Relaxed structures: Co on ZnS(110)

The contact is strained to fit the semiconductor's face, in one or more orientations, and the learned potential PET-MAD chose the terminations. DFT then relaxed each cell, with the semiconductor's middle held.

A periodic cell with two interfaces (Co105S62Zn60), relaxed in r2SCAN:
227
Lattice="-7.6198 0 0 -3.8099 -10.776 0 1.2319 -2.18 42.9396" pbc="T T T"
Zn -9.525 -8.082 0
Zn -5.715 -8.082 0
S -7.62 -6.735 0
S -3.81 -6.735 0
Zn -5.715 -2.694 0
Zn -1.905 -2.694 0
S -7.62 -1.347 0
S -3.81 -1.347 0
Zn -7.62 -10.776 1.905
Zn -3.81 -10.776 1.905
S -9.525 -9.429 1.905
S -5.715 -9.429 1.905
Zn -7.62 -5.388 1.905
Zn -3.81 -5.388 1.905
S -5.715 -4.041 1.905
S -1.905 -4.041 1.905
Zn -9.525 -8.082 3.81
Zn -5.715 -8.082 3.81
S -7.62 -6.735 3.81
S -3.81 -6.735 3.81
Zn -5.715 -2.694 3.81
Zn -1.905 -2.694 3.81
S -7.62 -1.347 3.81
S -3.81 -1.347 3.81
Zn -7.614 -10.778 5.71
Zn -3.814 -10.778 5.71
S -9.524 -9.433 5.701
S -5.714 -9.419 5.731
Zn -7.615 -5.381 5.709
Zn -3.813 -5.381 5.709
S -5.714 -4.038 5.726
S -1.904 -4.049 5.715
Zn -9.524 -8.035 7.572
Zn -5.713 -8.038 7.629
S -7.619 -6.697 7.631
S -3.808 -6.696 7.632
S -7.628 -1.39 7.588
S -3.799 -1.39 7.587
Zn -5.713 -2.725 7.668
Zn -1.903 -2.743 7.651
Zn -7.569 -10.735 9.407
Zn -3.857 -10.737 9.409
S -9.523 -9.492 9.377
S -5.713 -9.369 9.534
Zn -7.625 -5.393 9.58
Zn -3.8 -5.393 9.581
S -5.713 -4.048 9.631
S -1.903 -4.041 9.616
Zn -9.52 -8.231 11.269
S -3.78 -1.252 11.306
S -0.028 -1.254 11.309
S -7.651 -6.871 11.385
S -3.77 -6.87 11.387
Zn -5.713 -2.518 11.381
Zn -1.904 -2.603 11.472
Zn -5.711 -8.174 11.601
Zn -7.772 -11.069 13.399
Zn -3.659 -11.07 13.403
S -9.523 -9.292 13.39
Zn -8.197 -6.199 13.522
Zn -3.229 -6.193 13.522
S -5.713 -9.561 13.578
S -1.913 -3.335 13.685
S -5.712 -2.418 13.81
S -5.713 -5.562 13.896
Co -5.721 -3.902 15.439
Co -1.909 -1.778 15.394
Co -9.529 -10.369 15.512
Co -8.298 -8.241 15.452
Co -5.723 -8.223 15.493
Co -3.142 -8.244 15.461
Co -1.906 -6.097 15.546
Co -8.248 -3.979 15.474
Co -3.187 -3.984 15.479
Co -7.016 -1.745 15.475
Co -4.418 -1.742 15.478
Co -6.946 -10.38 15.575
Co -4.493 -10.381 15.577
Co -6.992 -6.128 15.616
Co -4.442 -6.127 15.614
Co -8.268 -9.711 17.437
Co -3.172 -9.712 17.441
Co -1.911 -7.55 17.438
Co -6.996 -3.249 17.423
Co -4.443 -3.248 17.42
Co -1.909 -3.232 17.388
Co -5.722 -1.105 17.424
Co -3.171 -1.103 17.445
Co -0.646 -1.101 17.441
Co -5.723 -9.692 17.501
Co -7.012 -7.593 17.486
Co -4.428 -7.588 17.481
Co -8.274 -5.387 17.498
Co -5.72 -5.371 17.5
Co -3.165 -5.391 17.501
Co -9.537 -10.366 19.48
Co -7.005 -10.369 19.484
Co -4.457 -10.363 19.496
Co -8.276 -8.209 19.493
Co -5.727 -8.2 19.502
Co -3.185 -8.213 19.493
Co -6.994 -6.056 19.492
Co -4.464 -6.051 19.498
Co -1.916 -6.064 19.504
Co -5.727 -3.875 19.483
Co -3.186 -3.889 19.468
Co -0.654 -3.887 19.473
Co -6.999 -1.736 19.478
Co -4.46 -1.732 19.473
Co -1.918 -1.738 19.484
Co -8.263 -9.71 21.463
Co -5.734 -9.715 21.466
Co -3.179 -9.718 21.467
Co -7 -7.551 21.472
Co -4.446 -7.55 21.469
Co -1.921 -7.543 21.482
Co -8.262 -5.391 21.467
Co -5.73 -5.391 21.48
Co -3.183 -5.39 21.469
Co -1.914 -3.25 21.476
Co -7 -3.249 21.463
Co -4.449 -3.248 21.465
Co -5.726 -1.097 21.455
Co -3.183 -1.099 21.452
Co -0.645 -1.099 21.457
Co -9.539 -10.372 23.44
Co -7.009 -10.377 23.441
Co -4.466 -10.363 23.431
Co -8.278 -8.23 23.434
Co -5.731 -8.214 23.436
Co -3.198 -8.223 23.449
Co -4.463 -6.043 23.442
Co -5.733 -3.894 23.443
Co -3.194 -3.899 23.45
Co -0.653 -3.896 23.443
Co -4.464 -1.75 23.443
Co -1.929 -1.751 23.436
Co -7.001 -1.75 23.437
Co -7.008 -6.052 23.456
Co -1.921 -6.047 23.455
Co -4.468 -11.863 25.432
Co -7.022 -7.555 25.437
Co -1.916 -7.55 25.436
Co -4.466 -7.536 25.436
Co -9.535 -11.882 25.487
Co -7.011 -11.885 25.494
Co -5.754 -9.758 25.452
Co -3.177 -9.76 25.451
Co -8.274 -9.72 25.494
Co -8.276 -5.399 25.542
Co -5.738 -5.413 25.514
Co -3.189 -5.412 25.515
Co -7.011 -3.272 25.488
Co -4.461 -3.273 25.507
Co -1.919 -3.269 25.491
Co -5.746 -8.295 27.316
Co -3.198 -8.298 27.317
Co 0.571 -1.774 27.347
Co -4.47 -10.402 27.432
Co -8.282 -8.269 27.386
Co -4.467 -1.764 27.42
Co -1.885 -1.779 27.362
Co -9.512 -10.414 27.47
Co -7.045 -10.414 27.469
Co -6.998 -6.154 27.454
Co -1.938 -6.152 27.459
Co -4.465 -6.077 27.497
Co -0.647 -3.95 27.543
Co -5.762 -3.918 27.458
Co -3.167 -3.916 27.457
S -4.479 -7.738 29.037
S -4.465 -4.597 29.125
S -0.658 -5.522 29.251
S -4.485 -11.733 29.355
Zn -6.955 -8.389 29.405
Zn -1.995 -8.395 29.406
S -8.32 -11.479 29.543
Zn -6.259 -2.488 29.529
Zn -2.74 -2.454 29.536
Zn -4.483 -10.352 31.337
S -6.427 -9.052 31.547
S -2.541 -9.049 31.548
Zn -0.676 -4.785 31.463
Zn -4.481 -4.698 31.551
S -6.419 -3.438 31.628
S -2.549 -3.429 31.625
Zn -8.295 -10.416 31.663
S -4.482 -6.227 33.304
S -0.676 -6.22 33.321
S -4.483 -11.549 33.402
Zn -6.397 -7.571 33.354
Zn -2.571 -7.573 33.357
Zn -6.437 -2.141 33.526
Zn -2.529 -2.141 33.528
S -8.293 -11.672 33.559
Zn -4.484 -10.22 35.309
S -6.389 -8.876 35.303
S -2.578 -8.878 35.305
Zn -4.484 -4.906 35.269
Zn -0.673 -4.923 35.288
S -6.397 -3.57 35.349
S -2.569 -3.571 35.349
Zn -8.293 -10.216 35.365
S -8.293 -11.613 37.237
S -4.483 -11.6 37.208
Zn -6.384 -7.562 37.229
Zn -2.582 -7.562 37.229
S -4.483 -6.218 37.212
S -0.673 -6.23 37.224
Zn -6.393 -2.183 37.228
Zn -2.574 -2.183 37.228
Zn -8.293 -10.262 39.13
Zn -4.483 -10.262 39.13
S -6.388 -8.915 39.13
S -2.578 -8.915 39.13
Zn -4.483 -4.874 39.13
Zn -0.673 -4.874 39.13
S -6.388 -3.527 39.13
S -2.578 -3.527 39.13
S -8.293 -11.609 41.035
S -4.483 -11.609 41.035
Zn -6.388 -7.568 41.035
Zn -2.578 -7.568 41.035
S -4.483 -6.221 41.035
S -0.673 -6.221 41.035
Zn -6.388 -2.18 41.035
Zn -2.578 -2.18 41.035

A periodic cell with two interfaces (Co119S57Zn54), relaxed in r2SCAN:
230
Lattice="3.8099 5.388 0 -11.4297 5.388 0 1.7051 -0.7368 42.6492" pbc="T T T"
Zn -5.715 2.694 0
Zn -1.905 2.694 0
Zn 1.905 2.694 0
S -7.62 4.041 0
S -3.81 4.041 0
S 0 4.041 0
Zn -5.715 8.082 0
S -7.62 9.429 0
S -1.905 1.347 1.905
Zn -7.62 5.388 1.905
Zn -3.81 5.388 1.905
Zn 0 5.388 1.905
Zn 3.81 5.388 1.905
S -9.525 6.735 1.905
S -5.715 6.735 1.905
S -1.905 6.735 1.905
Zn -1.905 2.694 3.81
Zn 1.905 2.694 3.81
S -7.62 4.041 3.81
S -3.81 4.041 3.81
S 0 4.041 3.81
Zn -5.715 8.082 3.81
Zn -1.905 8.082 3.81
S -7.62 9.429 3.81
Zn -0.003 0.01 5.721
S -1.912 1.359 5.716
Zn -7.631 5.38 5.719
Zn -3.824 5.372 5.735
Zn -0.012 5.399 5.714
S -9.524 6.74 5.714
S -5.728 6.731 5.698
S -1.926 6.724 5.688
Zn -1.921 2.755 7.592
S -7.628 4.01 7.618
S -3.868 4.013 7.632
S 0.014 4.047 7.612
Zn -5.752 8.132 7.558
S -7.65 9.458 7.642
Zn 1.891 2.665 7.662
Zn -1.923 7.983 7.662
Zn -7.771 5.535 9.325
Zn -0.026 5.473 9.448
S -5.771 6.723 9.403
Zn 0.072 0.127 9.47
S -1.895 1.396 9.508
Zn -3.794 5.39 9.53
S -1.914 6.687 9.525
S -9.56 6.887 9.623
Zn -1.732 2.684 11.371
Zn -6.307 7.583 11.443
S -3.881 3.887 11.552
S 0.162 4.286 11.606
S 3.616 4.384 11.63
S -7.647 5.094 11.763
S -3.655 7.426 11.922
Co 1.855 4.323 13.189
Co -6.728 3.671 13.273
Co 0.1 0.431 13.365
Co -4.425 2.547 13.371
Co -0.17 2.886 13.369
Co -2.462 4.006 13.419
Co -9.099 4.736 13.433
Co -4.66 5.099 13.371
Co -0.394 5.462 13.405
Co -2.163 1.429 13.539
Co -6.978 6.215 13.487
Co -2.578 6.494 13.536
Co -9.282 7.212 13.47
Co -7.243 8.657 13.465
Co -5.022 7.572 13.587
Co 1.308 3.035 15.299
Co -5.287 3.743 15.295
Co -0.996 4.103 15.333
Co 3.311 4.479 15.317
Co -7.593 4.798 15.33
Co 1.065 5.484 15.347
Co -0.704 1.603 15.39
Co -3.011 2.661 15.357
Co -3.267 5.167 15.379
Co -9.886 5.905 15.364
Co -5.545 6.21 15.421
Co -1.174 6.62 15.422
Co -7.847 7.336 15.41
Co -3.492 7.719 15.39
Co -5.83 8.787 15.427
Co 0.1 0.43 17.402
Co -2.181 1.508 17.404
Co 2.127 1.874 17.415
Co -4.47 2.602 17.411
Co -0.144 2.951 17.405
Co -6.741 3.682 17.404
Co -2.411 4.016 17.408
Co 1.896 4.377 17.404
Co -9.027 4.76 17.403
Co -4.707 5.098 17.421
Co -0.393 5.465 17.421
Co -7.017 6.193 17.423
Co -2.687 6.538 17.413
Co -4.968 7.619 17.419
Co -7.265 8.703 17.427
Co -0.72 1.605 19.342
Co -3.008 2.674 19.348
Co 1.311 3.042 19.362
Co -5.296 3.756 19.369
Co -0.974 4.115 19.358
Co 3.344 4.48 19.363
Co -7.577 4.83 19.364
Co -3.26 5.188 19.357
Co 1.063 5.546 19.356
Co -9.868 5.912 19.353
Co -5.551 6.268 19.356
Co -1.23 6.631 19.351
Co -7.836 7.351 19.361
Co -3.513 7.713 19.353
Co -5.801 8.793 19.363
Co 0.115 0.453 21.397
Co -2.175 1.53 21.386
Co 2.148 1.879 21.404
Co -4.463 2.607 21.391
Co -0.139 2.96 21.393
Co -6.755 3.682 21.402
Co -2.432 4.045 21.385
Co 1.9 4.401 21.399
Co -9.034 4.763 21.403
Co -4.725 5.127 21.403
Co -0.398 5.485 21.388
Co -7.006 6.195 21.406
Co -2.698 6.557 21.395
Co -4.976 7.632 21.396
Co -7.251 8.708 21.401
Co -0.724 1.603 23.338
Co -3.005 2.691 23.324
Co 1.316 3.056 23.331
Co -5.297 3.768 23.334
Co -0.974 4.125 23.32
Co -3.264 5.193 23.334
Co 1.052 5.562 23.326
Co -1.248 6.645 23.33
Co -5.785 8.804 23.337
Co 1.563 0.542 23.361
Co 3.36 4.492 23.366
Co -7.59 4.862 23.369
Co -5.552 6.295 23.364
Co -7.832 7.383 23.37
Co -3.529 7.718 23.361
Co -0.137 2.973 25.34
Co 0.128 0.501 25.427
Co -2.156 1.542 25.392
Co 2.152 1.879 25.404
Co -4.45 2.586 25.359
Co -6.777 3.68 25.368
Co -2.461 4.037 25.376
Co 1.904 4.423 25.364
Co -9.075 4.787 25.448
Co -4.74 5.156 25.385
Co -0.398 5.493 25.352
Co -6.992 6.225 25.395
Co -2.686 6.567 25.388
Co -7.222 8.737 25.395
Co -4.984 7.649 25.47
Co 1.295 3.074 27.25
Co -5.275 3.73 27.199
Co -0.972 4.101 27.234
Co -0.702 1.696 27.35
Co 3.351 4.51 27.322
Co -7.567 4.872 27.292
Co -3.277 5.2 27.306
Co 1.024 5.562 27.269
Co -1.229 6.626 27.303
Co -7.824 7.437 27.322
Co -3.029 2.653 27.384
Co -3.481 7.729 27.413
Co -5.519 6.26 27.456
Co 1.637 0.614 27.555
Zn -5.801 8.822 27.644
S -7.984 6.164 29.133
S 0.124 6.575 29.095
S -0.044 0.588 29.21
S -3.979 6.333 29.153
Zn -6.634 3.983 29.293
Zn -2.445 4.17 29.282
Zn 1.819 4.495 29.322
S -5.886 8.747 31.066
Zn -0.146 1.904 31.165
S 1.718 3.298 31.238
Zn -7.721 7.405 31.196
Zn -3.963 2.023 31.28
S -5.921 3.284 31.312
S -2.021 3.337 31.326
Zn -4.103 7.366 31.331
Zn -5.902 9.97 33.009
S -0.175 0.595 33.09
Zn 1.73 4.66 33.14
S -7.837 6.01 33.077
S -0.166 6.026 33.126
Zn -5.946 4.693 33.177
Zn -2.07 4.705 33.204
S -4.006 5.976 33.157
Zn -0.178 1.936 35.01
Zn -3.993 1.984 35.047
S -5.914 3.304 35.042
S -2.076 3.306 35.05
S 1.712 3.302 35.024
Zn -7.81 7.339 35.002
Zn -4.02 7.359 35.05
S -5.914 8.701 34.996
S -0.193 0.608 36.926
Zn -9.72 4.641 36.923
Zn 1.714 4.647 36.938
Zn -5.918 4.657 36.949
S -7.82 6.004 36.92
S -4.007 5.997 36.937
S -0.19 6.002 36.93
Zn -2.096 4.658 36.954
Zn -4.01 1.957 38.839
Zn -0.2 1.957 38.839
S -5.915 3.304 38.839
S -2.105 3.304 38.839
S 1.705 3.304 38.839
Zn -7.82 7.345 38.839
Zn -4.01 7.345 38.839
S -5.915 8.692 38.839
S -0.2 0.61 40.744
Zn -9.725 4.651 40.744
Zn -5.915 4.651 40.744
Zn -2.105 4.651 40.744
Zn 1.705 4.651 40.744
S -7.82 5.998 40.744
S -4.01 5.998 40.744
S -0.2 5.998 40.744

A periodic cell with two interfaces (Co113S58Zn54), relaxed in r2SCAN:
225
Lattice="3.8099 5.388 0 -11.4297 5.388 0 -0.6639 -2.5044 42.1508" pbc="T T T"
Zn -5.715 2.694 0
Zn -1.905 2.694 0
Zn 1.905 2.694 0
S -7.62 4.041 0
S -3.81 4.041 0
S 0 4.041 0
Zn -5.715 8.082 0
S -7.62 9.429 0
Zn 0 0 1.905
S -1.905 1.347 1.905
Zn -7.62 5.388 1.905
Zn -3.81 5.388 1.905
Zn 0 5.388 1.905
S -9.525 6.735 1.905
S -5.715 6.735 1.905
S -1.905 6.735 1.905
Zn -5.715 2.694 3.81
Zn -1.905 2.694 3.81
Zn 1.905 2.694 3.81
S -7.62 4.041 3.81
S -3.81 4.041 3.81
S 0 4.041 3.81
Zn -5.715 8.082 3.81
S -7.62 9.429 3.81
Zn -0.001 -0.009 5.728
S -1.904 1.342 5.72
Zn -7.612 5.388 5.729
Zn -3.806 5.406 5.7
Zn -0.001 5.38 5.737
S -9.527 6.729 5.712
S -1.896 6.744 5.724
S -5.713 6.751 5.736
Zn -5.684 2.708 7.632
Zn -1.912 2.686 7.634
Zn 1.889 2.688 7.617
S -7.599 4.052 7.648
S -3.792 4.064 7.587
S -7.626 9.409 7.626
S -0.01 4.045 7.661
Zn -5.701 8.088 7.665
Zn -0.026 -0.04 9.548
S -1.907 1.312 9.524
Zn -7.595 5.425 9.543
Zn -3.758 5.405 9.495
S -9.544 6.687 9.491
Zn -0.011 5.397 9.587
S -5.681 6.766 9.601
S -1.879 6.787 9.573
Zn -5.609 3.009 11.252
Zn 1.87 2.606 11.395
Zn -1.987 2.667 11.42
S -3.698 4.146 11.363
S -7.683 9.37 11.436
S -0.028 3.958 11.465
S -7.598 4.122 11.493
Zn -5.699 8.15 11.49
S -1.932 1.214 13.324
S -9.689 6.618 13.272
Zn -0.093 -0.402 13.559
Zn 0.13 4.592 13.646
Zn -7.78 5.274 13.556
S -5.977 7.481 13.792
S -2.945 6.135 13.923
S -4.988 3.334 14.053
Co -0.652 1.66 15.195
Co -3.025 0.938 15.313
Co 1.746 2.267 15.285
Co -8.747 3.54 15.275
Co -3.962 4.803 15.287
Co -7.367 8.375 15.285
Co -6.442 4.222 15.392
Co -1.529 5.462 15.392
Co -5.718 6.509 15.907
Co -3.297 7.154 15.947
Co -4.72 2.463 16.038
Co 0.089 3.844 16.014
Co 2.403 4.535 15.966
Co -10.503 5.253 15.994
Co -8.118 5.815 16.044
Co -2.313 3.206 16.073
Co -1.784 1.223 17.36
Co 0.578 1.89 17.391
Co -7.552 3.855 17.442
Co -5.159 4.584 17.422
Co -2.775 5.268 17.432
Co -0.349 5.931 17.442
Co -8.502 7.944 17.39
Co -6.121 8.626 17.37
Co -0.181 -0.547 18.11
Co -5.913 2.145 18.119
Co -3.522 2.826 18.134
Co -1.12 3.504 18.134
Co 1.259 4.175 18.137
Co -9.246 5.524 18.139
Co -6.866 6.198 18.087
Co -4.508 6.867 18.081
Co -2.981 0.875 19.541
Co -0.612 1.546 19.532
Co 1.764 2.217 19.537
Co -8.725 3.557 19.54
Co -6.332 4.237 19.535
Co -3.947 4.914 19.538
Co -1.56 5.588 19.547
Co -7.284 8.27 19.523
Co -8.033 5.84 20.242
Co -5.656 6.518 20.239
Co -3.281 7.196 20.242
Co -4.702 2.479 20.259
Co -2.316 3.157 20.267
Co 0.064 3.829 20.267
Co 2.443 4.499 20.256
Co -10.426 5.17 20.255
Co -4.168 0.531 21.676
Co -1.788 1.202 21.674
Co 0.585 1.875 21.673
Co -9.888 3.222 21.668
Co -7.505 3.898 21.666
Co -5.12 4.567 21.666
Co -2.74 5.251 21.665
Co -8.461 7.935 21.669
Co -0.165 -0.568 22.38
Co -5.877 2.131 22.382
Co -3.495 2.805 22.39
Co -1.12 3.473 22.394
Co 1.264 4.146 22.386
Co -9.209 5.505 22.368
Co -6.819 6.17 22.368
Co -4.444 6.849 22.371
Co -2.986 0.864 23.805
Co -0.611 1.539 23.811
Co 1.761 2.215 23.814
Co -8.691 3.577 23.783
Co -6.302 4.241 23.792
Co -3.925 4.912 23.794
Co -1.56 5.579 23.8
Co -7.275 8.274 23.795
Co -1.35 -0.892 24.512
Co -7.054 1.803 24.518
Co -4.678 2.474 24.525
Co -2.301 3.136 24.535
Co 0.072 3.813 24.515
Co -10.392 5.17 24.493
Co -7.994 5.838 24.482
Co -5.604 6.524 24.493
Co -4.19 0.487 25.91
Co -9.888 3.192 25.891
Co -7.499 3.862 25.914
Co -5.109 4.529 25.911
Co -2.744 5.209 25.945
Co -8.491 7.891 25.917
Co -1.82 1.169 25.956
Co 0.537 1.849 25.977
Co -0.136 -0.507 26.613
Co 1.276 4.129 26.635
Co -9.175 5.585 26.594
Co -6.756 6.227 26.575
Co -5.833 2.183 26.656
Co -3.48 2.858 26.681
Co -1.109 3.544 26.679
Co -4.385 6.909 26.696
Co -7.264 8.175 27.941
Co -3.069 0.758 27.983
Co -8.681 3.534 27.962
Co -6.283 4.173 28.02
Co -0.665 1.465 28.099
Co 1.764 2.106 28.082
Co -3.963 4.852 28.086
Co -1.637 5.576 28.059
Co -7.911 5.772 28.64
Co -1.404 -0.844 28.665
Co -10.346 5.192 28.713
Co -5.626 6.631 28.727
Co -7.053 1.982 28.849
Co -4.652 2.57 28.772
Co -2.316 3.296 28.767
Co 0.1 3.855 28.796
S -11.263 3.617 29.934
S -9.271 6.417 30.212
S -0.908 2.33 30.285
Zn -6.293 4.864 30.394
Zn -2.766 0.283 30.478
Co 1.702 3.179 30.521
Zn -2.693 5.254 30.491
S -4.52 6.848 30.722
S -4.684 1.512 30.797
Zn -8.42 2.888 32.621
Zn -0.754 2.972 32.614
S -6.474 4.202 32.583
S -2.688 4.223 32.62
S 1.19 4.317 32.585
Zn -4.574 2.863 32.679
S -10.188 4.308 32.689
Zn -8.263 8.515 32.882
S -0.666 1.571 34.475
Zn -6.406 5.593 34.481
Zn -2.625 5.564 34.521
S -8.314 6.931 34.536
S -4.504 6.915 34.528
Zn -2.569 0.261 34.58
S -4.518 1.512 34.561
Zn -10.194 5.559 34.56
S -2.574 -1.155 36.425
Zn -8.302 2.879 36.429
Zn -4.506 2.892 36.447
Zn -0.682 2.887 36.424
S -6.404 4.244 36.408
S -2.589 4.225 36.435
Zn -8.282 8.272 36.449
S -10.201 4.234 36.472
Zn -2.569 0.19 38.341
S -8.284 1.537 38.341
S -4.474 1.537 38.341
S -0.664 1.537 38.341
Zn -10.189 5.578 38.341
Zn -6.379 5.578 38.341
Zn -2.569 5.578 38.341
S -8.284 6.925 38.341
S -2.569 -1.157 40.246
Zn -8.284 2.884 40.246
Zn -4.474 2.884 40.246
Zn -0.664 2.884 40.246
S -10.189 4.231 40.246
S -6.379 4.231 40.246
S -2.569 4.231 40.246
Zn -8.284 8.272 40.246
